Relaxed structures from a DFT study of an adatom of Se on free-standing monolayer 2H-MoS2

They can include metastable forms and reference structures, such as a clean host or a free molecule. Learned potentials proposed many of the starting structures, and made any amorphous part.

A slab (Mo36S72Se, charge -2, net moment 2 μB), relaxed in r2SCAN+rVV10:
109
Lattice="19.0338 0 0 -9.5169 16.4837 0 0 0 19" pbc="T T F"
S 7.934 15.567 6.83
S -0.001 1.828 6.861
S 3.171 1.83 6.864
S 6.345 1.829 6.863
S 9.52 1.83 6.864
S 12.691 1.831 6.863
S 15.865 1.823 6.868
S -1.586 4.574 6.867
S 1.585 4.576 6.864
S 4.759 4.578 6.862
S 7.932 4.579 6.863
S 11.107 4.579 6.864
S 14.281 4.578 6.864
S -3.17 7.325 6.866
S 0.001 7.326 6.866
S 3.172 7.327 6.864
S 6.346 7.327 6.862
S 9.52 7.328 6.862
S 12.692 7.328 6.864
S -4.756 10.075 6.865
S -1.586 10.074 6.866
S 1.587 10.074 6.866
S 4.761 10.078 6.864
S 7.932 10.077 6.864
S 11.106 10.075 6.863
S -6.35 12.825 6.867
S -3.172 12.819 6.866
S 0.002 12.821 6.866
S 3.178 12.825 6.867
S 6.347 12.825 6.861
S 9.514 12.827 6.864
S -7.937 15.569 6.865
S -4.758 15.566 6.863
S -1.586 15.566 6.864
S 1.59 15.565 6.865
S 4.768 15.571 6.868
Mo 3.177 0 8.417
Mo 6.345 -0.001 8.417
Mo 12.686 0.005 8.418
Mo -1.582 2.741 8.419
Mo 1.587 2.745 8.417
Mo 4.759 2.746 8.415
Mo 7.931 2.747 8.415
Mo 11.106 2.746 8.416
Mo 14.27 2.749 8.418
Mo -3.17 5.494 8.419
Mo 0.001 5.493 8.419
Mo 3.172 5.494 8.416
Mo 6.346 5.495 8.415
Mo 9.519 5.496 8.415
Mo 12.695 5.495 8.417
Mo -4.757 8.243 8.418
Mo -1.585 8.242 8.419
Mo 1.587 8.242 8.418
Mo 4.76 8.243 8.416
Mo 7.933 8.243 8.415
Mo 11.105 8.244 8.416
Mo -6.344 10.992 8.419
Mo -3.171 10.989 8.419
Mo 0.001 10.989 8.419
Mo 3.175 10.991 8.419
Mo 6.348 10.991 8.417
Mo 9.52 10.987 8.417
Mo -4.76 13.736 8.419
Mo -1.586 13.735 8.419
Mo 1.588 13.736 8.419
Mo 4.767 13.738 8.42
Mo 11.098 13.74 8.42
Mo 7.926 13.763 8.416
Mo 0.003 16.48 8.417
Mo 6.378 16.465 8.42
Mo 9.492 16.476 8.416
S 0.002 1.828 9.978
S 3.172 1.831 9.969
S 6.345 1.83 9.969
S 9.519 1.832 9.969
S 12.689 1.833 9.972
S 15.862 1.826 9.975
S -1.585 4.573 9.972
S 1.587 4.575 9.971
S 4.761 4.578 9.969
S 7.931 4.58 9.967
S 11.105 4.578 9.968
S 14.279 4.579 9.972
S -3.171 7.325 9.972
S 0.002 7.326 9.972
S 3.173 7.326 9.969
S 6.347 7.326 9.969
S 9.519 7.328 9.969
S 12.69 7.327 9.97
S -4.757 10.075 9.972
S -1.586 10.074 9.972
S 1.588 10.073 9.972
S 4.762 10.076 9.971
S 7.932 10.075 9.969
S 11.104 10.074 9.972
S -6.35 12.825 9.972
S -3.172 12.82 9.973
S 0.002 12.821 9.972
S 3.179 12.824 9.973
S 6.35 12.822 9.978
S 9.512 12.825 9.974
S -7.936 15.571 9.974
S -4.758 15.567 9.972
S -1.586 15.568 9.971
S 1.589 15.566 9.973
S 4.764 15.571 9.976
S 7.932 15.568 10.016
Se 7.938 15.563 12.17

A slab (Mo36S72Se, charge +1, net moment 1 μB), relaxed in rev-vdW-DF2:
109
Lattice="19.0201 0 0 -9.5101 16.4719 0 0 0 19" pbc="T T F"
S -0.006 1.842 6.889
S 3.18 1.839 6.894
S 6.343 1.829 6.907
S 9.51 1.83 6.904
S 12.679 1.83 6.9
S 15.847 1.829 6.899
S -1.586 4.579 6.899
S 1.586 4.573 6.904
S 4.757 4.579 6.903
S 7.927 4.575 6.902
S 11.094 4.573 6.899
S 14.263 4.576 6.898
S -3.171 7.321 6.9
S -0.001 7.323 6.901
S 3.172 7.321 6.902
S 6.34 7.319 6.902
S 9.509 7.318 6.9
S 12.682 7.319 6.899
S -4.753 10.065 6.902
S -1.584 10.068 6.904
S 1.584 10.066 6.904
S 4.754 10.067 6.903
S 7.924 10.063 6.901
S 11.095 10.061 6.897
S -6.327 12.802 6.895
S -3.17 12.813 6.91
S -0.002 12.814 6.907
S 3.171 12.813 6.905
S 6.34 12.811 6.905
S 9.499 12.803 6.894
S -7.923 15.556 6.929
S -4.747 15.559 6.902
S -1.581 15.558 6.907
S 1.583 15.555 6.904
S 4.751 15.558 6.901
S 7.919 15.556 6.896
Mo 3.196 0.023 8.47
Mo 9.512 0.002 8.475
Mo 12.678 0.001 8.471
Mo 18.994 0.026 8.464
Mo -1.587 2.748 8.467
Mo 1.586 2.735 8.469
Mo 7.926 2.746 8.473
Mo 11.096 2.745 8.47
Mo 14.264 2.747 8.467
Mo 4.756 2.75 8.473
Mo -3.172 5.49 8.468
Mo -0.001 5.493 8.469
Mo 3.171 5.491 8.471
Mo 6.343 5.49 8.472
Mo 9.513 5.49 8.47
Mo 12.678 5.489 8.468
Mo -4.755 8.235 8.469
Mo -1.587 8.236 8.471
Mo 1.586 8.234 8.471
Mo 4.757 8.236 8.472
Mo 7.925 8.234 8.47
Mo 11.096 8.232 8.467
Mo -3.169 10.979 8.475
Mo 0 10.983 8.474
Mo 3.169 10.982 8.473
Mo 6.341 10.98 8.472
Mo 9.511 10.976 8.468
Mo 12.678 10.976 8.469
Mo -4.759 13.73 8.478
Mo -1.586 13.729 8.478
Mo 1.586 13.727 8.475
Mo 4.757 13.729 8.473
Mo 7.928 13.729 8.474
Mo 11.098 13.685 8.462
Mo -3.165 16.469 8.476
Mo 6.336 16.47 8.469
S -0.009 1.838 10.04
S 3.177 1.838 10.045
S 6.343 1.832 10.043
S 9.512 1.833 10.042
S 12.681 1.832 10.039
S 15.846 1.832 10.036
S -1.587 4.578 10.036
S 1.584 4.57 10.036
S 4.757 4.58 10.041
S 7.929 4.577 10.041
S 11.096 4.574 10.039
S 14.263 4.576 10.037
S -3.172 7.318 10.038
S -0.001 7.321 10.04
S 3.171 7.321 10.04
S 6.341 7.32 10.04
S 9.511 7.32 10.038
S 12.681 7.318 10.037
S -4.757 10.062 10.04
S -1.584 10.065 10.042
S 1.585 10.064 10.041
S 4.755 10.066 10.041
S 7.927 10.062 10.039
S 11.094 10.058 10.039
S -6.339 12.8 10.043
S -3.172 12.81 10.045
S 0 12.812 10.044
S 3.172 12.812 10.042
S 6.341 12.811 10.042
S 9.509 12.801 10.041
S -7.933 15.534 9.988
S -4.75 15.563 10.047
S -1.579 15.559 10.047
S 1.586 15.557 10.043
S 4.752 15.56 10.041
S 7.92 15.563 10.041
Se -7.951 15.508 12.111

A slab (Mo36S72Se), relaxed in rev-vdW-DF2:
109
Lattice="19.0201 0 0 -9.5101 16.4719 0 0 0 19" pbc="T T F"
S 0.004 1.844 6.896
S 3.17 1.831 6.909
S 6.34 1.83 6.91
S 9.509 1.829 6.909
S 12.68 1.831 6.908
S 15.848 1.844 6.895
S -1.585 4.577 6.912
S 1.585 4.581 6.91
S 4.755 4.576 6.91
S 7.925 4.575 6.91
S 11.095 4.576 6.909
S 14.265 4.581 6.909
S -3.17 7.322 6.914
S -0.001 7.322 6.915
S 3.168 7.322 6.913
S 6.339 7.32 6.909
S 9.511 7.32 6.909
S 12.681 7.322 6.912
S -4.754 10.066 6.914
S -1.585 10.066 6.916
S 1.583 10.066 6.914
S 4.75 10.063 6.91
S 7.925 10.065 6.908
S 11.099 10.063 6.91
S -6.338 12.81 6.913
S -3.169 12.811 6.914
S -0.001 12.811 6.914
S 3.168 12.811 6.912
S 6.33 12.801 6.895
S 9.521 12.801 6.896
S -7.911 15.552 6.896
S -4.751 15.555 6.91
S -1.585 15.555 6.912
S 1.581 15.555 6.909
S 4.742 15.553 6.896
S 7.926 15.556 6.922
Mo 0.028 0.016 8.46
Mo 6.341 0 8.479
Mo 9.509 0 8.479
Mo 15.823 0.016 8.46
Mo 1.583 2.749 8.475
Mo 4.755 2.746 8.477
Mo 7.925 2.745 8.478
Mo 11.095 2.746 8.476
Mo 14.267 2.749 8.474
Mo 17.435 2.741 8.474
Mo -3.171 5.491 8.48
Mo 0.001 5.491 8.481
Mo 3.17 5.491 8.479
Mo 6.34 5.49 8.477
Mo 9.51 5.49 8.477
Mo 12.679 5.491 8.478
Mo -4.755 8.236 8.482
Mo -1.585 8.236 8.483
Mo 1.584 8.236 8.482
Mo 4.755 8.235 8.479
Mo 7.925 8.235 8.476
Mo 11.095 8.235 8.479
Mo -6.34 10.98 8.481
Mo -3.17 10.982 8.483
Mo 0 10.982 8.483
Mo 3.17 10.981 8.48
Mo 6.336 10.98 8.474
Mo 9.514 10.98 8.474
Mo -4.754 13.727 8.481
Mo -1.585 13.726 8.482
Mo 1.584 13.728 8.48
Mo 4.759 13.729 8.473
Mo 7.925 13.693 8.46
Mo 11.092 13.728 8.474
Mo -6.338 16.469 8.475
Mo 3.168 16.469 8.474
S 0.004 1.827 10.042
S 3.17 1.83 10.043
S 6.34 1.831 10.046
S 9.511 1.831 10.045
S 12.681 1.83 10.041
S 15.846 1.827 10.041
S -1.586 4.569 10.046
S 1.586 4.576 10.047
S 4.756 4.575 10.046
S 7.925 4.575 10.045
S 11.095 4.575 10.045
S 14.264 4.575 10.046
S 3.171 7.32 10.048
S 6.341 7.32 10.045
S 9.509 7.32 10.045
S 12.679 7.32 10.048
S 4.755 10.066 10.046
S 7.925 10.066 10.042
S 11.094 10.065 10.047
S -6.345 12.814 10.046
S 3.175 12.815 10.045
S 6.344 12.809 10.042
S 9.506 12.809 10.042
S -7.926 15.562 10.042
S -4.755 15.558 10.047
S -1.585 15.558 10.048
S 1.585 15.558 10.046
S 4.756 15.562 10.041
S 7.926 15.556 9.994
S -3.171 7.32 10.05
S 0 7.32 10.051
S -4.756 10.066 10.05
S -1.585 10.066 10.051
S 1.586 10.067 10.05
S -3.17 12.812 10.051
S 0.001 12.813 10.05
Se 7.924 15.56 12.105
